Relaxed structures from a DFT study of Ti on Si's site at the quadruple Shockley stacking fault (4,4) on (0001) in SiC (P63mc); 4H polytype

They can include metastable forms, forms that only their symmetry keeps from distorting, and reference structures, such as a clean host or a free molecule. Many lattices were held, and may come from another functional. Learned potentials proposed many of the starting structures, and made any amorphous part.

A periodic cell with the fault and a point defect at one site (144 C, 143 Si and 1 Ti atoms), relaxed in r2SCAN:
288
Lattice="9.2277 -5.3276 0 0 10.6552 0 0 0 30.1986" pbc="T T T"
Si 4.614 -2.664 0.008
Si 7.69 -2.664 0.008
Si 0 -0.001 0.008
Si 3.076 0 0.008
Si 6.152 0 0.008
Si 1.538 2.663 0.008
Si 4.614 2.663 0.008
Si 7.69 2.663 0.008
Si 0 5.327 0.008
Si 3.076 5.327 0.008
Si 6.152 5.327 0.008
Si 1.538 7.991 0.008
C 4.614 -2.664 1.899
C 7.69 -2.664 1.9
C 0 0 1.899
C 3.076 0 1.899
C 6.152 0 1.899
C 1.538 2.663 1.899
C 4.614 2.663 1.899
C 7.69 2.663 1.899
C 0 5.327 1.9
C 3.076 5.327 1.9
C 6.152 5.327 1.899
C 1.538 7.991 1.9
Si 6.152 -3.552 2.524
Si 1.538 -0.888 2.523
Si 4.614 -0.888 2.523
Si 7.69 -0.888 2.524
Si 0 1.775 2.523
Si 3.076 1.775 2.524
Si 6.152 1.775 2.523
Si 1.538 4.439 2.523
Si 4.614 4.439 2.523
Si 7.69 4.439 2.523
Si 0 7.103 2.524
Si 3.076 7.103 2.524
C 6.152 -3.552 4.409
C 1.538 -0.888 4.409
C 4.614 -0.888 4.409
C 7.69 -0.888 4.409
C 0 1.775 4.409
C 3.076 1.776 4.409
C 6.152 1.775 4.409
C 1.538 4.439 4.409
C 4.614 4.439 4.409
C 7.69 4.439 4.409
C 0 7.103 4.409
C 3.076 7.103 4.409
Si 7.69 -4.44 5.04
Si 3.076 -1.776 5.039
Si 6.152 -1.776 5.04
Si 1.538 0.888 5.04
Si 4.614 0.888 5.04
Si 7.69 0.888 5.04
Si 0.001 3.551 5.04
Si 3.076 3.551 5.04
Si 6.152 3.551 5.039
Si 1.538 6.215 5.04
Si 4.614 6.215 5.04
Si 0 8.879 5.04
C 7.69 -4.44 6.932
C 3.076 -1.775 6.93
C 6.152 -1.776 6.932
C 1.538 0.888 6.932
C 4.614 0.888 6.932
C 7.69 0.888 6.932
C 0.001 3.551 6.93
C 3.076 3.552 6.932
C 6.151 3.551 6.93
C 1.538 6.216 6.932
C 4.614 6.216 6.932
C 0 8.879 6.932
Si 6.152 -3.552 7.557
Si 1.538 -0.888 7.556
Si 4.614 -0.888 7.556
Si 7.692 -0.889 7.555
Si 0 1.776 7.556
Si 3.076 1.776 7.556
Si 6.152 1.776 7.556
Si 1.538 4.439 7.556
Si 4.614 4.439 7.556
Si 7.689 4.438 7.555
Si 0 7.103 7.557
Si 3.076 7.105 7.555
C 6.152 -3.552 9.445
C 1.538 -0.888 9.442
C 4.615 -0.888 9.442
C 7.693 -0.89 9.44
C 0 1.775 9.442
C 3.076 1.776 9.443
C 6.152 1.775 9.442
C 1.539 4.44 9.442
C 4.614 4.44 9.442
C 7.687 4.438 9.44
C 0.001 7.103 9.445
C 3.076 7.107 9.44
Si 4.614 -2.662 10.071
Si 7.691 -2.665 10.071
Si 3.076 -0.001 10.069
Si 6.157 -0.003 10.063
Si 1.538 2.664 10.069
Si 4.615 2.664 10.068
Si 7.689 2.663 10.071
Si 0.001 5.327 10.071
Si 3.076 5.333 10.063
Si 6.151 5.327 10.071
Si 9.224 5.325 10.063
Si 1.538 7.993 10.071
C 6.162 -0.006 11.944
C 3.076 5.339 11.944
C 9.219 5.322 11.944
C 4.615 -2.661 11.959
C 7.692 -2.666 11.959
C 3.077 0 11.957
C 1.538 2.664 11.957
C 4.614 2.664 11.957
C 7.688 2.662 11.959
C 0.003 5.327 11.959
C 6.15 5.327 11.959
C 1.538 7.994 11.959
Si 3.076 -1.775 12.587
Si 6.156 -1.778 12.585
Si 1.527 0.881 12.57
Si 4.626 0.881 12.57
Si 7.693 0.886 12.585
Si 9.225 3.55 12.585
Si 0.001 3.551 12.587
Si 3.076 3.566 12.57
Si 6.151 3.551 12.587
Si 1.539 6.219 12.585
Si 4.614 6.219 12.585
Si 7.687 6.213 12.585
C 1.445 0.834 14.437
C 4.708 0.834 14.437
C 3.076 3.66 14.437
C 3.077 -1.775 14.477
C 6.163 -1.788 14.475
C 7.706 0.885 14.475
C 9.218 3.54 14.474
C 0.001 3.551 14.477
C 6.151 3.551 14.477
C 1.534 6.231 14.474
C 4.619 6.231 14.475
C 7.675 6.212 14.474
Si 6.152 -3.552 15.108
Si 9.207 -3.556 15.107
Si 4.629 -0.904 15.106
Si 7.692 -0.889 15.107
Ti 3.076 1.776 15.11
Si 6.173 1.772 15.106
Si 7.689 4.439 15.107
Si 1.532 4.46 15.106
Si 4.621 4.46 15.107
Si 0.001 7.103 15.108
Si 3.076 7.105 15.107
Si 1.524 9.751 15.106
C 6.152 -3.552 17.003
C 9.225 -3.554 17.003
C 4.617 -0.89 17.003
C 7.691 -0.888 17.002
C 6.155 1.774 17.003
C 1.538 4.443 17.003
C 4.614 4.443 17.003
C 7.69 4.439 17.001
C 0 7.104 17.003
C 3.076 7.104 17.002
C 1.535 9.765 17.003
C 3.076 1.776 17.106
Si 3.076 -1.776 17.627
Si 6.155 -1.777 17.629
Si 1.527 0.881 17.645
Si 4.625 0.881 17.645
Si 7.693 0.886 17.63
Si 0 3.552 17.627
Si 3.076 3.564 17.645
Si 6.152 3.552 17.627
Si 9.226 3.55 17.63
Si 1.538 6.218 17.63
Si 4.614 6.218 17.629
Si 7.688 6.214 17.63
C 3.076 -1.775 19.515
C 6.154 -1.777 19.517
C 1.53 0.883 19.53
C 4.622 0.883 19.53
C 7.691 0.887 19.517
C 0.001 3.551 19.515
C 3.076 3.561 19.53
C 6.151 3.551 19.514
C 9.226 3.551 19.517
C 1.539 6.217 19.517
C 4.614 6.217 19.517
C 7.689 6.214 19.517
Si 4.615 -2.663 20.143
Si 7.691 -2.665 20.143
Si 3.076 -0.001 20.146
Si 6.157 -0.003 20.15
Si 1.538 2.664 20.147
Si 4.615 2.664 20.146
Si 7.689 2.663 20.143
Si 0.002 5.327 20.143
Si 6.151 5.327 20.143
Si 9.223 5.325 20.15
Si 1.538 7.993 20.143
Si 3.076 5.333 20.15
C 4.614 -2.663 22.03
C 7.691 -2.664 22.03
C 3.076 -0.001 22.033
C 6.155 -0.002 22.035
C 1.538 2.664 22.033
C 4.615 2.664 22.033
C 7.689 2.663 22.03
C 0.001 5.327 22.03
C 3.076 5.33 22.035
C 6.151 5.327 22.03
C 9.225 5.326 22.035
C 1.538 7.992 22.03
Si 6.152 -3.552 22.656
Si 1.537 -0.888 22.658
Si 4.615 -0.888 22.658
Si 7.692 -0.889 22.658
Si 0 1.775 22.658
Si 3.076 1.776 22.658
Si 6.152 1.775 22.658
Si 1.538 4.44 22.658
Si 4.614 4.44 22.658
Si 7.688 4.439 22.658
Si 0 7.103 22.656
Si 3.076 7.105 22.658
C 6.152 -3.552 24.542
C 1.538 -0.888 24.544
C 4.614 -0.888 24.544
C 7.691 -0.889 24.544
C 0 1.776 24.544
C 3.076 1.776 24.544
C 6.152 1.776 24.544
C 1.538 4.44 24.544
C 4.614 4.44 24.544
C 7.689 4.439 24.544
C 0 7.103 24.542
C 3.076 7.104 24.544
Si 7.689 -4.44 25.174
Si 3.076 -1.776 25.175
Si 6.152 -1.776 25.174
Si 1.538 0.888 25.174
Si 4.614 0.888 25.174
Si 7.69 0.888 25.174
Si 0 3.551 25.175
Si 3.076 3.552 25.174
Si 6.152 3.551 25.175
Si 1.538 6.216 25.174
Si 4.614 6.216 25.174
Si 0 8.879 25.174
C 7.69 -4.44 27.066
C 3.076 -1.776 27.066
C 6.152 -1.776 27.066
C 1.538 0.887 27.066
C 4.614 0.887 27.066
C 7.69 0.888 27.066
C 0 3.551 27.066
C 3.076 3.551 27.066
C 6.152 3.551 27.066
C 1.538 6.215 27.066
C 4.614 6.215 27.066
C 0 8.879 27.066
Si 6.152 -3.552 27.69
Si 1.538 -0.888 27.69
Si 4.614 -0.888 27.69
Si 7.69 -0.888 27.69
Si 0 1.775 27.69
Si 3.076 1.775 27.69
Si 6.152 1.775 27.69
Si 1.538 4.439 27.69
Si 4.614 4.439 27.69
Si 7.69 4.439 27.69
Si 0 7.103 27.69
Si 3.076 7.103 27.69
C 6.152 -3.552 29.575
C 1.538 -0.888 29.575
C 4.614 -0.888 29.575
C 7.69 -0.888 29.575
C 0 1.775 29.575
C 3.076 1.775 29.575
C 6.152 1.775 29.575
C 1.538 4.439 29.575
C 4.614 4.439 29.575
C 7.69 4.439 29.575
C 0 7.103 29.575
C 3.076 7.103 29.575

A periodic cell with the fault and a point defect at one site (144 C, 143 Si and 1 Ti atoms), relaxed in r2SCAN:
288
Lattice="9.2277 -5.3276 0 0 10.6552 0 0 0 30.1986" pbc="T T T"
Si 4.614 -2.664 0.009
Si 7.69 -2.664 0.009
Si 0 0 0.009
Si 3.076 0 0.009
Si 6.152 0 0.009
Si 1.538 2.663 0.009
Si 4.614 2.663 0.009
Si 7.69 2.663 0.009
Si 0 5.327 0.009
Si 3.076 5.327 0.009
Si 6.152 5.327 0.009
Si 1.538 7.991 0.009
C 4.614 -2.664 1.901
C 7.69 -2.664 1.901
C 0 0 1.901
C 3.076 0 1.901
C 6.152 0 1.901
C 1.538 2.663 1.901
C 4.614 2.664 1.901
C 7.69 2.664 1.901
C 0 5.327 1.901
C 3.076 5.327 1.901
C 6.152 5.327 1.901
C 1.538 7.991 1.901
Si 6.152 -3.552 2.525
Si 1.538 -0.888 2.525
Si 4.614 -0.888 2.525
Si 7.69 -0.888 2.525
Si 0 1.776 2.525
Si 3.076 1.776 2.525
Si 6.152 1.776 2.525
Si 1.538 4.439 2.525
Si 4.614 4.439 2.525
Si 7.69 4.439 2.525
Si 0 7.103 2.525
Si 3.076 7.103 2.525
C 6.152 -3.552 4.411
C 1.538 -0.888 4.411
C 4.614 -0.888 4.411
C 7.69 -0.888 4.411
C 0 1.775 4.411
C 3.076 1.775 4.411
C 6.151 1.775 4.411
C 1.538 4.439 4.411
C 4.614 4.439 4.411
C 7.69 4.439 4.411
C 0 7.103 4.411
C 3.076 7.103 4.411
Si 7.69 -4.44 5.042
Si 3.076 -1.776 5.042
Si 6.151 -1.776 5.042
Si 1.538 0.887 5.042
Si 4.614 0.887 5.042
Si 7.689 0.887 5.042
Si 0 3.551 5.042
Si 3.076 3.551 5.042
Si 6.152 3.551 5.042
Si 1.538 6.215 5.042
Si 4.614 6.215 5.042
Si 0 8.879 5.042
C 7.69 -4.44 6.934
C 3.076 -1.776 6.934
C 6.151 -1.777 6.934
C 1.538 0.887 6.934
C 4.613 0.887 6.934
C 7.69 0.887 6.934
C 0 3.551 6.934
C 3.076 3.551 6.934
C 6.152 3.551 6.934
C 1.538 6.215 6.934
C 4.614 6.215 6.934
C 0 8.879 6.934
Si 6.152 -3.553 7.558
Si 1.538 -0.889 7.559
Si 4.613 -0.888 7.559
Si 7.69 -0.889 7.558
Si 0 1.775 7.559
Si 3.076 1.775 7.559
Si 6.152 1.775 7.558
Si 1.538 4.439 7.559
Si 4.614 4.439 7.558
Si 7.69 4.439 7.559
Si 0 7.103 7.558
Si 3.076 7.103 7.558
C 1.538 -0.889 9.446
C 4.613 -0.889 9.446
C 7.69 -0.889 9.444
C 0 1.775 9.446
C 3.076 1.775 9.446
C 6.152 1.775 9.444
C 1.538 4.438 9.446
C 4.613 4.439 9.444
C 7.69 4.439 9.446
C 0 7.103 9.444
C 3.076 7.103 9.444
C 6.152 7.102 9.444
Si 4.614 -2.665 10.071
Si 7.689 -2.665 10.071
Si 0.001 -0.001 10.073
Si 3.075 0 10.073
Si 6.152 -0.001 10.071
Si 1.538 2.662 10.073
Si 4.614 2.663 10.071
Si 7.689 2.663 10.071
Si 0 5.327 10.071
Si 3.076 5.327 10.071
Si 6.151 5.326 10.071
Si 1.538 7.99 10.071
C 4.616 -2.666 11.957
C 7.69 -2.665 11.958
C 0.001 -0.001 11.962
C 3.076 -0.001 11.963
C 6.154 -0.003 11.957
C 1.538 2.662 11.963
C 4.614 2.662 11.958
C 7.688 2.662 11.957
C 0.001 5.328 11.957
C 3.076 5.328 11.957
C 6.151 5.325 11.957
C 1.538 7.99 11.958
Si 6.153 -1.778 12.585
Si 1.538 0.887 12.594
Si 4.618 0.885 12.582
Si 7.69 0.887 12.584
Si 6.151 3.55 12.585
Si 9.225 3.548 12.582
Si 0 3.554 12.582
Si 3.077 3.554 12.582
Si 1.538 6.215 12.585
Si 4.614 6.214 12.584
Si 7.687 6.213 12.582
Si 3.079 8.876 12.582
C 6.154 -1.778 14.473
C 1.539 0.886 14.499
C 4.622 0.884 14.465
C 7.691 0.887 14.47
C 6.151 3.549 14.473
C 9.222 3.545 14.465
C 0 3.558 14.465
C 3.078 3.558 14.465
C 1.539 6.215 14.473
C 4.615 6.214 14.47
C 7.683 6.211 14.465
C 3.083 8.873 14.465
Si 9.205 -3.54 15.093
Si 4.616 -0.89 15.102
Si 7.689 -0.886 15.106
Si 3.1 1.788 15.093
Si 6.156 1.774 15.106
Si 9.227 1.771 15.106
Si 1.539 4.439 15.102
Si 4.616 4.442 15.106
Si 7.689 4.438 15.102
Si 3.079 7.099 15.106
Si 6.149 7.102 15.106
Si 1.539 9.739 15.094
C 9.118 -3.489 16.956
C 4.614 -0.889 16.997
C 7.679 -0.875 17
C 3.188 1.839 16.956
C 6.171 1.777 17
C 9.222 1.757 17
C 1.539 4.438 16.997
C 7.691 4.438 16.996
C 4.626 4.453 17
C 3.084 7.085 17
C 6.134 7.105 17
C 1.539 9.638 16.957
Si 6.152 -1.777 17.624
Si 9.214 -1.757 17.625
Ti 1.539 0.887 17.57
Si 4.639 0.889 17.625
Si 7.691 0.886 17.629
Si 9.218 3.528 17.625
Si 3.091 3.57 17.625
Si 6.154 3.551 17.624
Si 1.539 6.213 17.624
Si 4.615 6.214 17.629
Si 7.666 6.216 17.625
Si 3.087 8.855 17.625
C 6.153 -1.777 19.513
C 4.618 0.886 19.513
C 7.691 0.887 19.517
C 9.227 3.548 19.514
C 0 3.554 19.513
C 3.078 3.553 19.513
C 6.153 3.55 19.513
C 1.539 6.214 19.513
C 4.615 6.214 19.517
C 7.688 6.213 19.514
C 3.079 8.876 19.514
C 1.539 0.887 19.593
Si 4.617 -2.666 20.144
Si 7.691 -2.665 20.14
Si 3.083 -0.004 20.15
Si 6.155 -0.002 20.143
Si 1.539 2.669 20.15
Si 4.615 2.663 20.14
Si 7.689 2.661 20.144
Si 0.001 5.329 20.143
Si 3.077 5.328 20.143
Si 6.151 5.325 20.144
Si 9.223 5.323 20.15
Si 1.539 7.99 20.14
C 4.617 -2.665 22.031
C 7.691 -2.665 22.028
C 3.084 -0.005 22.038
C 6.154 -0.002 22.03
C 1.539 2.671 22.038
C 4.614 2.662 22.028
C 7.689 2.662 22.031
C 0.002 5.328 22.03
C 3.077 5.328 22.031
C 6.152 5.325 22.031
C 9.222 5.322 22.038
C 1.539 7.991 22.028
Si 6.154 -3.554 22.656
Si 1.539 -0.889 22.657
Si 4.618 -0.891 22.661
Si 7.692 -0.889 22.656
Si 0.001 1.775 22.657
Si 3.077 1.775 22.657
Si 6.152 1.774 22.656
Si 1.539 4.443 22.661
Si 4.614 4.438 22.656
Si 7.688 4.437 22.661
Si 0.001 7.104 22.656
Si 3.078 7.103 22.656
C 6.153 -3.553 24.543
C 1.539 -0.889 24.543
C 4.617 -0.89 24.546
C 7.691 -0.889 24.543
C 0.001 1.775 24.543
C 3.077 1.775 24.543
C 6.152 1.775 24.543
C 1.539 4.441 24.546
C 4.614 4.439 24.543
C 7.689 4.438 24.546
C 0.001 7.103 24.543
C 3.077 7.103 24.543
Si 7.691 -4.441 25.174
Si 3.077 -1.776 25.174
Si 6.154 -1.777 25.175
Si 1.539 0.887 25.174
Si 4.615 0.887 25.175
Si 7.691 0.887 25.174
Si 0.001 3.551 25.174
Si 3.077 3.551 25.174
Si 6.152 3.551 25.175
Si 1.539 6.216 25.175
Si 4.615 6.215 25.174
Si 0.001 8.879 25.174
C 7.691 -4.44 27.066
C 3.077 -1.776 27.066
C 6.153 -1.777 27.067
C 1.539 0.888 27.066
C 4.615 0.887 27.067
C 7.69 0.888 27.066
C 0.001 3.551 27.067
C 3.077 3.551 27.066
C 6.152 3.551 27.067
C 1.539 6.216 27.067
C 4.615 6.215 27.066
C 0.001 8.879 27.067
Si 6.153 -3.552 27.691
Si 1.539 -0.888 27.691
Si 4.615 -0.888 27.69
Si 7.691 -0.888 27.691
Si 0.001 1.776 27.691
Si 3.077 1.776 27.69
Si 6.152 1.775 27.691
Si 1.539 4.439 27.69
Si 4.614 4.439 27.691
Si 7.69 4.439 27.69
Si 0.001 7.103 27.691
Si 3.077 7.103 27.691
C 6.152 -3.552 29.576
C 1.538 -0.888 29.576
C 4.614 -0.888 29.576
C 7.69 -0.888 29.576
C 0 1.776 29.576
C 3.076 1.776 29.576
C 6.152 1.776 29.576
C 1.538 4.439 29.576
C 4.614 4.439 29.576
C 7.69 4.439 29.576
C 0 7.103 29.576
C 3.076 7.103 29.576

A periodic cell with the fault and a point defect at one site (144 C, 143 Si and 1 Ti atoms), relaxed in r2SCAN:
288
Lattice="9.2277 -5.3276 0 0 10.6552 0 0 0 30.1986" pbc="T T T"
Si 4.614 -2.664 0.006
Si 7.69 -2.664 0.006
Si 0 0 0.006
Si 3.076 0 0.006
Si 6.152 0 0.006
Si 1.538 2.664 0.006
Si 4.614 2.664 0.006
Si 7.69 2.664 0.006
Si 0 5.328 0.006
Si 3.076 5.328 0.006
Si 6.152 5.328 0.006
Si 1.538 7.991 0.006
C 4.614 -2.664 1.897
C 7.69 -2.664 1.898
C 0 0 1.898
C 3.076 0 1.898
C 6.152 0 1.897
C 1.538 2.664 1.898
C 4.614 2.664 1.898
C 7.69 2.664 1.897
C 0 5.327 1.897
C 3.076 5.328 1.897
C 6.152 5.327 1.897
C 1.538 7.991 1.898
Si 6.152 -3.552 2.521
Si 1.538 -0.888 2.522
Si 4.614 -0.888 2.522
Si 7.69 -0.888 2.521
Si 0 1.776 2.522
Si 3.076 1.776 2.522
Si 6.152 1.775 2.521
Si 1.538 4.44 2.522
Si 4.614 4.44 2.521
Si 7.69 4.439 2.522
Si 0 7.103 2.521
Si 3.076 7.103 2.521
C 6.152 -3.553 4.406
C 1.538 -0.888 4.407
C 4.614 -0.889 4.407
C 7.69 -0.888 4.406
C 0 1.776 4.407
C 3.076 1.776 4.407
C 6.152 1.775 4.406
C 1.538 4.44 4.407
C 4.613 4.44 4.406
C 7.689 4.439 4.407
C -0.001 7.103 4.406
C 3.077 7.103 4.406
Si 7.689 -4.44 5.038
Si 3.076 -1.777 5.038
Si 6.153 -1.777 5.037
Si 1.538 0.888 5.038
Si 4.614 0.888 5.038
Si 7.69 0.888 5.039
Si 0 3.552 5.038
Si 3.076 3.552 5.038
Si 6.15 3.551 5.037
Si 1.538 6.217 5.037
Si 4.614 6.215 5.039
Si 0 8.879 5.038
C 3.077 -1.776 6.929
C 6.156 -1.778 6.927
C 1.538 0.888 6.93
C 4.614 0.887 6.929
C 7.69 0.888 6.932
C 6.148 3.549 6.927
C 0.001 3.552 6.929
C 3.075 3.552 6.929
C 9.227 3.551 6.929
C 1.538 6.219 6.927
C 4.614 6.215 6.932
C 7.689 6.214 6.929
Si 4.619 -0.891 7.549
Si 1.538 4.445 7.549
Si 7.685 4.436 7.548
Si 6.153 -3.553 7.556
Si 7.691 -0.889 7.556
Si -0.001 1.776 7.553
Si 3.077 1.776 7.553
Si 6.151 1.775 7.556
Si 4.613 4.439 7.556
Si 0 7.104 7.556
Si 3.076 7.105 7.556
Si 1.538 9.766 7.553
C 6.154 -3.554 9.444
C 1.538 -0.889 9.441
C 4.623 -0.894 9.429
C 7.692 -0.889 9.444
C 0 1.776 9.441
C 3.076 1.776 9.441
C 6.15 1.773 9.444
C 4.611 4.438 9.444
C 7.68 4.433 9.429
C 1.538 4.45 9.429
C -0.001 7.106 9.444
C 3.076 7.106 9.444
Si 4.617 -2.666 10.071
Si 7.691 -2.665 10.072
Si 3.088 -0.007 10.054
Si 6.154 -0.003 10.071
Si 1.538 2.677 10.054
Si 4.613 2.663 10.072
Si 7.686 2.662 10.071
Si 0 5.331 10.071
Si 3.076 5.331 10.071
Si 6.149 5.325 10.071
Si 9.216 5.32 10.054
Si 1.538 7.992 10.072
C 3.168 -0.054 11.921
C 1.538 2.769 11.922
C 9.135 5.274 11.921
C 7.69 -2.664 11.961
C 6.166 -0.004 11.961
C 9.223 0.013 11.961
C 4.614 2.663 11.961
C 7.68 2.652 11.961
C 3.08 5.341 11.961
C 6.137 5.324 11.961
C 1.538 7.991 11.961
C 4.624 7.979 11.961
Si 6.153 -1.777 12.589
Si 9.219 -1.758 12.588
Ti 1.537 0.886 12.591
Si 4.634 0.886 12.588
Si 7.69 0.887 12.589
Si 9.216 3.534 12.588
Si 3.084 3.569 12.588
Si 6.151 3.551 12.589
Si 1.538 6.216 12.589
Si 4.614 6.215 12.589
Si 7.669 6.213 12.588
Si 3.087 8.862 12.588
C 6.151 -1.776 14.477
C 9.226 -1.775 14.478
C 4.615 0.888 14.478
C 7.69 0.887 14.478
C 3.077 3.552 14.478
C 6.152 3.551 14.477
C 1.538 6.215 14.477
C 4.614 6.215 14.478
C 7.688 6.215 14.478
C -0.001 8.877 14.478
C 3.076 8.877 14.478
C 1.538 0.887 14.596
Si 9.217 -3.546 15.129
Si 4.613 -0.889 15.111
Si 7.688 -0.887 15.111
Si 3.086 1.781 15.129
Si 6.154 1.776 15.111
Si 1.538 4.439 15.111
Si 4.615 4.441 15.111
Si 7.69 4.439 15.111
Si -0.001 7.101 15.111
Si 3.077 7.101 15.111
Si 6.149 7.103 15.111
Si 1.538 9.755 15.129
C 6.15 -3.552 17.004
C 9.218 -3.547 17.019
C 4.613 -0.888 17.004
C 7.688 -0.887 17.004
C 3.085 1.781 17.019
C 6.153 1.776 17.004
C 1.538 4.438 17.004
C 4.615 4.44 17.004
C 7.691 4.44 17.004
C 0 7.101 17.004
C 3.076 7.101 17.004
C 1.538 9.756 17.019
Si 6.151 -1.776 17.629
Si 9.225 -1.773 17.634
Si 1.538 0.887 17.627
Si 4.618 0.888 17.635
Si 7.69 0.887 17.629
Si 9.226 3.548 17.634
Si 3.078 3.554 17.634
Si 6.153 3.552 17.629
Si 1.538 6.214 17.629
Si 4.614 6.215 17.629
Si 7.686 6.216 17.634
Si 3.077 8.875 17.634
C 3.077 -1.777 19.519
C 6.152 -1.777 19.516
C 1.538 0.888 19.516
C 4.616 0.887 19.519
C 7.689 0.888 19.516
C 0 3.553 19.519
C 3.076 3.553 19.519
C 6.151 3.551 19.516
C 9.226 3.55 19.519
C 1.538 6.216 19.516
C 4.614 6.215 19.516
C 7.688 6.214 19.519
Si 4.615 -2.665 20.144
Si 7.69 -2.664 20.144
Si 0 0 20.143
Si 3.076 0 20.143
Si 6.153 -0.001 20.145
Si 1.538 2.664 20.143
Si 4.614 2.663 20.144
Si 7.689 2.663 20.144
Si 0 5.328 20.144
Si 3.076 5.328 20.144
Si 6.151 5.327 20.144
Si 1.538 7.991 20.144
C 4.614 -2.664 22.031
C 7.69 -2.664 22.03
C 0 0 22.03
C 3.076 0 22.03
C 6.152 -0.001 22.031
C 1.538 2.664 22.03
C 4.614 2.664 22.031
C 7.689 2.663 22.031
C 0 5.328 22.031
C 3.076 5.328 22.031
C 6.151 5.327 22.031
C 1.538 7.991 22.03
Si 6.152 -3.552 22.656
Si 1.538 -0.888 22.656
Si 4.614 -0.888 22.656
Si 7.69 -0.888 22.656
Si 0 1.776 22.656
Si 3.076 1.776 22.656
Si 6.152 1.776 22.656
Si 1.538 4.44 22.656
Si 4.613 4.44 22.656
Si 7.69 4.439 22.656
Si 0 7.104 22.657
Si 3.076 7.104 22.656
C 6.152 -3.552 24.542
C 1.538 -0.888 24.542
C 4.614 -0.888 24.542
C 7.69 -0.888 24.542
C 0 1.776 24.542
C 3.076 1.776 24.542
C 6.152 1.776 24.542
C 1.538 4.44 24.542
C 4.614 4.44 24.542
C 7.69 4.44 24.542
C 0 7.104 24.542
C 3.076 7.104 24.542
Si 7.69 -4.44 25.173
Si 3.076 -1.776 25.173
Si 6.152 -1.776 25.173
Si 1.538 0.888 25.173
Si 4.614 0.888 25.173
Si 7.69 0.888 25.173
Si 0 3.552 25.173
Si 3.076 3.552 25.173
Si 6.152 3.552 25.173
Si 1.538 6.216 25.173
Si 4.614 6.216 25.173
Si 0 8.88 25.173
C 7.69 -4.44 27.064
C 3.076 -1.776 27.064
C 6.152 -1.776 27.064
C 1.538 0.888 27.064
C 4.614 0.888 27.064
C 7.69 0.888 27.064
C 0 3.552 27.064
C 3.076 3.552 27.064
C 6.152 3.552 27.064
C 1.538 6.216 27.064
C 4.614 6.216 27.064
C 0 8.879 27.064
Si 6.152 -3.552 27.688
Si 1.538 -0.888 27.688
Si 4.614 -0.888 27.688
Si 7.69 -0.888 27.688
Si 0 1.776 27.688
Si 3.076 1.776 27.688
Si 6.152 1.776 27.688
Si 1.538 4.44 27.688
Si 4.614 4.44 27.688
Si 7.69 4.44 27.688
Si 0 7.104 27.688
Si 3.076 7.104 27.688
C 6.152 -3.552 29.573
C 1.538 -0.888 29.573
C 4.614 -0.888 29.573
C 7.69 -0.888 29.573
C 0 1.776 29.574
C 3.076 1.776 29.574
C 6.152 1.776 29.573
C 1.538 4.44 29.573
C 4.614 4.44 29.573
C 7.69 4.44 29.573
C 0 7.104 29.573
C 3.076 7.104 29.573
